Relaxed structures: Pm-3m TaIr3(111) on Fm-3m CoSi2(111)

3 cells of TaIr3(111) on 7 of CoSi2(111), with [1-21] along [2-31]; the film is strained by +4.3% and +4.3% in the plane and −1.8% along its normal. The learned potential PET-MAD placed the film on the substrate, for up to three pairs of terminations. DFT then relaxed up to 6 Å on each side of the interface, with the rest of the substrate held and the rest of the film rigid, and the same atoms of each slab alone.

The interface (28 Co, 54 Ir, 56 Si and 18 Ta atoms), relaxed in r2SCAN+rVV10:
156
Lattice="-1.8766 9.7513 0 -7.5065 -6.5009 0 0 0 38.4" pbc="T T F"
Si -7.512 -4.333 7.526
Si -5.635 -1.082 7.526
Si -1.882 -1.083 7.526
Si -7.512 2.168 7.526
Si -3.759 2.168 7.526
Si -5.635 5.418 7.526
Si -1.882 5.418 7.526
Co -5.634 -3.252 8.143
Co -7.511 -0.002 8.143
Co -3.757 -0.002 8.143
Co -0.004 -0.002 8.143
Co -5.634 3.248 8.143
Co -1.881 3.248 8.143
Co -3.757 6.499 8.143
Si -7.51 -2.167 8.919
Si -3.757 -2.167 8.919
Si -5.634 1.083 8.919
Si -1.881 1.083 8.919
Si -7.51 4.333 8.919
Si -3.757 4.333 8.919
Si -1.881 7.584 8.919
Si -5.633 -3.249 10.443
Si -7.509 0.002 10.443
Si -3.756 0.001 10.443
Si -0.003 0.001 10.443
Si -5.633 3.252 10.443
Si -1.879 3.252 10.443
Si -3.756 6.502 10.443
Co -7.513 -2.167 11.216
Co -3.76 -2.167 11.216
Co -5.637 1.084 11.216
Co -1.883 1.084 11.216
Co -7.513 4.334 11.216
Co -3.76 4.334 11.216
Co -1.883 7.585 11.216
Si -7.51 -4.333 11.983
Si -5.633 -1.083 11.983
Si -1.88 -1.083 11.983
Si -7.51 2.168 11.983
Si -3.757 2.168 11.983
Si -5.633 5.418 11.983
Si -1.88 5.418 11.983
Si -7.537 -2.168 13.512
Si -3.775 -2.167 13.508
Si -5.624 1.1 13.508
Si -1.872 1.066 13.508
Si -7.512 4.336 13.518
Si -3.748 4.357 13.513
Si -1.866 7.569 13.515
Co -7.518 -4.33 14.276
Co -5.672 -1.075 14.272
Co -1.871 -1.123 14.278
Co -7.505 2.163 14.281
Co -3.726 2.198 14.278
Co -5.628 5.422 14.284
Co -1.88 5.42 14.33
Si -3.761 0.003 14.93
Si -5.637 -3.237 15.036
Si -0.009 -0.003 15.031
Si -5.623 3.253 15.041
Si -7.527 0.016 15.096
Si -1.859 3.266 15.102
Si -3.758 6.484 15.103
Si -7.527 -4.319 16.51
Si -5.64 -1.065 16.512
Si -1.884 -1.094 16.517
Si -7.503 2.144 16.518
Si -3.734 2.169 16.518
Si -5.606 5.429 16.519
Si -1.874 5.42 16.608
Co -3.756 0.003 17.189
Co -5.628 -3.237 17.368
Co -0.009 0.003 17.359
Co -5.62 3.248 17.379
Co -7.614 0.115 17.522
Co -1.72 3.289 17.531
Co -3.795 6.352 17.532
Si -7.509 4.338 17.622
Si -3.675 -2.07 18.045
Si -7.36 -1.998 18.037
Si -5.588 0.975 18.044
Si -1.99 1.101 18.04
Si -3.679 4.134 18.041
Si -2.084 7.636 18.036
Ir -6.57 -0.475 19.939
Ta -3.745 0.001 19.943
Ir -2.756 2.683 19.941
Ta -1.872 5.423 19.863
Ir -3.805 7.551 19.938
Ir -7.493 -3.311 19.952
Ir -4.748 -2.697 20.007
Ir -0.916 0.495 20.01
Ir -8.398 1.66 19.965
Ir -5.593 2.21 20.012
Ir -4.75 4.9 19.958
Ta -7.499 4.332 20.104
Ir -7.845 -1.629 22.085
Ir -5.004 -1.055 22.119
Ir -2.209 -0.559 22.121
Ta -6.861 1.08 22.122
Ir -4.04 1.614 22.121
Ta -1.263 2.154 22.122
Ir -3.114 4.363 22.087
Ta -5.008 6.521 22.12
Ir -2.171 7.015 22.087
Ir -5.978 -3.79 22.175
Ir -8.734 3.214 22.174
Ir -5.914 3.823 22.177
Ir -3.45 -1.62 24.336
Ir -8.14 -0.008 24.323
Ir -5.316 0.544 24.335
Ir -2.505 1.077 24.337
Ir -1.575 3.802 24.322
Ir -3.436 5.961 24.319
Ir -7.201 -4.883 24.35
Ta -6.264 -2.155 24.372
Ir -7.187 2.708 24.354
Ta -4.368 3.253 24.373
Ir -6.267 5.431 24.355
Ta -2.509 8.661 24.372
Ir -7.513 -3.249 26.527
Ir -4.697 -2.707 26.529
Ir -6.572 -0.54 26.527
Ta -3.757 0.002 26.528
Ir -0.942 0.544 26.527
Ir -8.45 1.627 26.529
Ir -5.636 2.168 26.527
Ir -2.82 2.711 26.529
Ta -7.51 4.336 26.528
Ir -4.695 4.878 26.527
Ta -1.88 5.419 26.528
Ir -3.759 7.585 26.527
Ir -5.011 -1.083 28.749
Ir -8.764 3.251 28.749
Ir -3.135 4.334 28.749
Ir -5.947 -3.786 28.752
Ir -7.82 -1.626 28.75
Ir -2.19 -0.542 28.75
Ta -6.885 1.09 28.803
Ir -4.071 1.632 28.752
Ta -1.255 2.173 28.803
Ir -5.943 3.791 28.75
Ta -5.008 6.507 28.803
Ir -2.194 7.049 28.752
Ta -6.255 -2.165 30.826
Ta -4.379 3.253 30.826
Ta -2.502 8.67 30.826
Ir -7.241 -4.858 30.895
Ir -3.434 -1.671 30.894
Ir -8.097 0.029 30.894
Ir -5.364 0.559 30.895
Ir -2.467 1.113 30.894
Ir -7.188 2.663 30.894
Ir -1.558 3.747 30.894
Ir -6.22 5.447 30.894
Ir -3.488 5.977 30.895

The strained slab of Pm-3m TaIr3(111) alone (54 Ir and 18 Ta atoms), relaxed in r2SCAN+rVV10:
72
Lattice="-1.8766 9.7513 0 -7.5065 -6.5009 0 0 0 24" pbc="T T F"
Ir -7.545 -3.299 6.581
Ir -4.625 -2.737 6.588
Ir -6.572 -0.489 6.581
Ta -3.745 -0.008 6.604
Ir -0.942 0.594 6.581
Ir -8.379 1.597 6.588
Ir -5.668 2.119 6.581
Ir -2.749 2.681 6.588
Ta -7.499 4.326 6.604
Ir -4.695 4.928 6.581
Ta -1.869 5.41 6.605
Ir -3.791 7.536 6.581
Ir -5.937 -3.823 8.693
Ir -7.836 -1.625 8.695
Ir -4.984 -1.072 8.693
Ir -2.206 -0.541 8.695
Ta -6.87 1.075 8.653
Ir -4.061 1.595 8.693
Ta -1.24 2.159 8.653
Ir -8.738 3.262 8.693
Ir -5.959 3.793 8.695
Ir -3.108 4.345 8.693
Ta -4.993 6.492 8.653
Ir -2.184 7.012 8.693
Ir -7.187 -4.883 10.907
Ta -6.252 -2.173 10.93
Ir -3.449 -1.623 10.906
Ir -8.142 -0.005 10.907
Ir -5.31 0.534 10.907
Ir -2.512 1.078 10.907
Ir -7.202 2.711 10.906
Ta -4.375 3.245 10.93
Ir -1.572 3.794 10.906
Ir -6.266 5.412 10.907
Ir -3.434 5.952 10.907
Ta -2.499 8.662 10.93
Ir -7.507 -3.256 13.093
Ir -4.691 -2.714 13.095
Ir -6.566 -0.547 13.093
Ta -3.752 -0.005 13.094
Ir -0.936 0.537 13.093
Ir -8.444 1.62 13.095
Ir -5.63 2.161 13.093
Ir -2.814 2.704 13.095
Ta -7.505 4.329 13.094
Ir -4.689 4.871 13.093
Ta -1.875 5.412 13.094
Ir -3.754 7.578 13.093
Ir -5.942 -3.793 15.317
Ir -7.814 -1.633 15.316
Ir -5.006 -1.09 15.315
Ir -2.185 -0.549 15.316
Ir -4.065 1.625 15.317
Ir -8.759 3.244 15.315
Ir -5.938 3.784 15.316
Ir -3.129 4.327 15.315
Ir -2.188 7.042 15.317
Ta -6.88 1.083 15.369
Ta -1.25 2.166 15.369
Ta -5.003 6.5 15.369
Ta -6.25 -2.172 17.392
Ta -4.373 3.246 17.392
Ta -2.497 8.663 17.392
Ir -7.235 -4.865 17.461
Ir -3.429 -1.678 17.46
Ir -8.091 0.022 17.46
Ir -5.359 0.552 17.461
Ir -2.461 1.106 17.46
Ir -7.182 2.656 17.46
Ir -1.552 3.74 17.46
Ir -6.215 5.44 17.46
Ir -3.482 5.97 17.461
